Relaxed structures: ZnWN2

Superlattices of ZnWN2 and ZnCrN2 were built with (0001) interfaces. Each has n planes of W and then n of Cr, and n was varied. Indices refer to the conventional cell of the ordered crystal (P63mc). Each stands free: its atoms and lattice relaxed, so the two kinds of layer share one in-plane lattice. The two pure crystals are given unstrained, in the same structure.

ZnWN2 (P63mc), relaxed in SOGGA (VASP):
{"group": "P6_3mc", "cell": {"a": 2.899, "c": 11.453}, "sites": [["N", "2b", "1/3", "2/3", 0.6143], ["N", "2b", "1/3", "2/3", 0.8364], ["W", "2b", "1/3", "2/3", 0.2302], ["Zn", "2b", "1/3", "2/3", 0]]}

ZnWN2 (P63mc), relaxed in WC (SIESTA):
{"group": "P6_3mc", "cell": {"a": 2.911, "c": 11.502}, "sites": [["N", "2b", "1/3", "2/3", 0.6143], ["N", "2b", "1/3", "2/3", 0.8362], ["W", "2b", "1/3", "2/3", 0.2304], ["Zn", "2b", "1/3", "2/3", 0.0001]]}

Zn2CrWN4 (P3m1), 1 + 1 superlattice, relaxed in PBEsol (VASP):
{"group": "P3m1", "cell": {"a": 2.841, "c": 11.296}, "sites": [["Cr", "1a", 0, 0, 0.2298], ["N", "1a", 0, 0, 0.6116], ["N", "1a", 0, 0, 0.8399], ["N", "1c", "2/3", "1/3", 0.1231], ["N", "1c", "2/3", "1/3", 0.3273], ["W", "1c", "2/3", "1/3", 0.7303], ["Zn", "1a", 0, 0, 0.0063], ["Zn", "1c", "2/3", "1/3", 0.4937]]}

Zn2CrWN4 (P3m1), 1 + 1 superlattice, relaxed in SOGGA (VASP):
{"group": "P3m1", "cell": {"a": 2.83, "c": 11.286}, "sites": [["Cr", "1a", 0, 0, 0.2298], ["N", "1a", 0, 0, 0.6115], ["N", "1a", 0, 0, 0.84], ["N", "1c", "2/3", "1/3", 0.1232], ["N", "1c", "2/3", "1/3", 0.3274], ["W", "1c", "2/3", "1/3", 0.7302], ["Zn", "1a", 0, 0, 0.0063], ["Zn", "1c", "2/3", "1/3", 0.4936]]}

Zn2CrWN4 (P3m1), 1 + 1 superlattice, relaxed in WC (SIESTA):
{"group": "P3m1", "cell": {"a": 2.844, "c": 11.334}, "sites": [["Cr", "1a", 0, 0, 0.23], ["N", "1a", 0, 0, 0.6116], ["N", "1a", 0, 0, 0.8396], ["N", "1c", "2/3", "1/3", 0.1232], ["N", "1c", "2/3", "1/3", 0.3273], ["W", "1c", "2/3", "1/3", 0.7303], ["Zn", "1a", 0, 0, 0.0063], ["Zn", "1c", "2/3", "1/3", 0.4937]]}

Zn2CrWN4 (P3m1), 2 + 2 superlattice, relaxed in r2SCAN (VASP):
{"group": "P3m1", "cell": {"a": 2.861, "c": 22.617}, "sites": [["Cr", "1a", 0, 0, 0.1178], ["Cr", "1c", "2/3", "1/3", 0.3621], ["N", "1a", 0, 0, 0.308], ["N", "1a", 0, 0, 0.411], ["N", "1a", 0, 0, 0.8083], ["N", "1a", 0, 0, 0.9227], ["N", "1c", "2/3", "1/3", 0.0635], ["N", "1c", "2/3", "1/3", 0.1668], ["N", "1c", "2/3", "1/3", 0.5528], ["N", "1c", "2/3", "1/3", 0.6672], ["W", "1a", 0, 0, 0.6124], ["W", "1c", "2/3", "1/3", 0.8681], ["Zn", "1a", 0, 0, 0.0063], ["Zn", "1a", 0, 0, 0.4942], ["Zn", "1c", "2/3", "1/3", 0.2503], ["Zn", "1c", "2/3", "1/3", 0.7503]]}

Zn2CrWN4 (P3m1), 2 + 2 superlattice, relaxed in PBEsol (VASP):
{"group": "P3m1", "cell": {"a": 2.84, "c": 22.604}, "sites": [["Cr", "1a", 0, 0, 0.1178], ["Cr", "1c", "2/3", "1/3", 0.362], ["N", "1a", 0, 0, 0.3087], ["N", "1a", 0, 0, 0.4108], ["N", "1a", 0, 0, 0.8086], ["N", "1a", 0, 0, 0.9228], ["N", "1c", "2/3", "1/3", 0.0644], ["N", "1c", "2/3", "1/3", 0.1666], ["N", "1c", "2/3", "1/3", 0.553], ["N", "1c", "2/3", "1/3", 0.6671], ["W", "1a", 0, 0, 0.6122], ["W", "1c", "2/3", "1/3", 0.8681], ["Zn", "1a", 0, 0, 0.0061], ["Zn", "1a", 0, 0, 0.4939], ["Zn", "1c", "2/3", "1/3", 0.25], ["Zn", "1c", "2/3", "1/3", 0.75]]}

Zn2CrWN4 (P3m1), 2 + 2 superlattice, relaxed in SOGGA (VASP):
{"group": "P3m1", "cell": {"a": 2.829, "c": 22.583}, "sites": [["Cr", "1a", 0, 0, 0.1178], ["Cr", "1c", "2/3", "1/3", 0.362], ["N", "1a", 0, 0, 0.3087], ["N", "1a", 0, 0, 0.4108], ["N", "1a", 0, 0, 0.8086], ["N", "1a", 0, 0, 0.9229], ["N", "1c", "2/3", "1/3", 0.0645], ["N", "1c", "2/3", "1/3", 0.1666], ["N", "1c", "2/3", "1/3", 0.5529], ["N", "1c", "2/3", "1/3", 0.6671], ["W", "1a", 0, 0, 0.6122], ["W", "1c", "2/3", "1/3", 0.868], ["Zn", "1a", 0, 0, 0.0061], ["Zn", "1a", 0, 0, 0.4938], ["Zn", "1c", "2/3", "1/3", 0.2499], ["Zn", "1c", "2/3", "1/3", 0.75]]}

Zn2CrWN4 (P3m1), 2 + 2 superlattice, relaxed in WC (SIESTA):
{"group": "P3m1", "cell": {"a": 2.843, "c": 22.678}, "sites": [["Cr", "1a", 0, 0, 0.1178], ["Cr", "1c", "2/3", "1/3", 0.3621], ["N", "1a", 0, 0, 0.3087], ["N", "1a", 0, 0, 0.4108], ["N", "1a", 0, 0, 0.8086], ["N", "1a", 0, 0, 0.9227], ["N", "1c", "2/3", "1/3", 0.0644], ["N", "1c", "2/3", "1/3", 0.1665], ["N", "1c", "2/3", "1/3", 0.553], ["N", "1c", "2/3", "1/3", 0.667], ["W", "1a", 0, 0, 0.6123], ["W", "1c", "2/3", "1/3", 0.8681], ["Zn", "1a", 0, 0, 0.006], ["Zn", "1a", 0, 0, 0.4939], ["Zn", "1c", "2/3", "1/3", 0.25], ["Zn", "1c", "2/3", "1/3", 0.75]]}

ZnCrN2 (P63mc), relaxed in PBEsol (VASP):
{"group": "P6_3mc", "cell": {"a": 2.739, "c": 11.179}, "sites": [["Cr", "2b", "1/3", "2/3", 0.2297], ["N", "2b", "1/3", "2/3", 0.6217], ["N", "2b", "1/3", "2/3", 0.8305], ["Zn", "2b", "1/3", "2/3", 0.9992]]}

ZnCrN2 (P63mc), relaxed in SOGGA (VASP):
{"group": "P6_3mc", "cell": {"a": 2.728, "c": 11.17}, "sites": [["Cr", "2b", "1/3", "2/3", 0.2296], ["N", "2b", "1/3", "2/3", 0.6218], ["N", "2b", "1/3", "2/3", 0.8305], ["Zn", "2b", "1/3", "2/3", 0.9991]]}

ZnCrN2 (P63mc), relaxed in WC (SIESTA):
{"group": "P6_3mc", "cell": {"a": 2.743, "c": 11.22}, "sites": [["Cr", "2b", "1/3", "2/3", 0.2298], ["N", "2b", "1/3", "2/3", 0.6218], ["N", "2b", "1/3", "2/3", 0.8304], ["Zn", "2b", "1/3", "2/3", 0.999]]}
